Relaxed point defects in PdGa (P213)

Each is one defect in a periodic cell, named by the atoms that it adds and removes. Nearby atoms may have rearranged, and its site needn't be the most stable one. Unless it was free, the lattice is the bulk crystal's, which may come from another functional.

One Pd vacancy (Ga32Pd31), relaxed in LDA:
63
Lattice="9.6669 0 0 0 9.6669 0 0 0 9.6669" pbc="T T T"
Pd 3.096 4.126 0.694
Pd 7.946 4.138 0.696
Pd 3.097 9.007 0.69
Pd 7.945 8.976 0.697
Ga 3.963 1.696 0.803
Ga 8.919 1.653 0.772
Ga 4.078 6.491 0.759
Ga 8.927 6.479 0.765
Pd 6.557 1.717 1.731
Ga 0.803 3.963 1.696
Ga 5.595 4.064 1.662
Pd 1.731 6.557 1.717
Pd 6.566 6.556 1.727
Ga 0.772 8.919 1.653
Ga 5.586 8.908 1.657
Pd 4.126 0.694 3.096
Pd 9.007 0.69 3.097
Ga 3.097 3.097 3.097
Pd 4.13 5.498 3.097
Pd 8.989 5.511 3.098
Ga 8.006 3.166 3.181
Ga 3.181 8.006 3.166
Ga 8.01 8.006 3.181
Ga 1.696 0.803 3.963
Ga 6.491 0.759 4.078
Pd 0.694 3.096 4.126
Pd 5.498 3.097 4.13
Ga 1.662 5.595 4.064
Ga 6.481 5.579 4.068
Pd 0.696 7.946 4.138
Pd 5.523 7.939 4.145
Pd 3.097 4.13 5.498
Pd 7.939 4.145 5.523
Pd 3.098 8.989 5.511
Pd 7.939 8.976 5.527
Ga 4.064 1.662 5.595
Ga 8.908 1.657 5.586
Ga 4.068 6.481 5.579
Ga 8.908 6.493 5.584
Ga 0.759 4.078 6.491
Ga 5.579 4.068 6.481
Ga 0.765 8.927 6.479
Ga 5.584 8.908 6.493
Pd 1.717 1.731 6.557
Pd 6.556 1.727 6.566
Pd 1.727 6.566 6.556
Pd 6.56 6.56 6.56
Pd 4.138 0.696 7.946
Pd 8.976 0.697 7.945
Pd 4.145 5.523 7.939
Pd 8.976 5.527 7.939
Ga 3.166 3.181 8.006
Ga 8.006 3.181 8.01
Ga 3.181 8.01 8.006
Ga 8.013 8.013 8.013
Ga 1.653 0.772 8.919
Ga 6.479 0.765 8.927
Ga 1.657 5.586 8.908
Ga 6.493 5.584 8.908
Pd 0.69 3.097 9.007
Pd 5.511 3.098 8.989
Pd 0.697 7.945 8.976
Pd 5.527 7.939 8.976
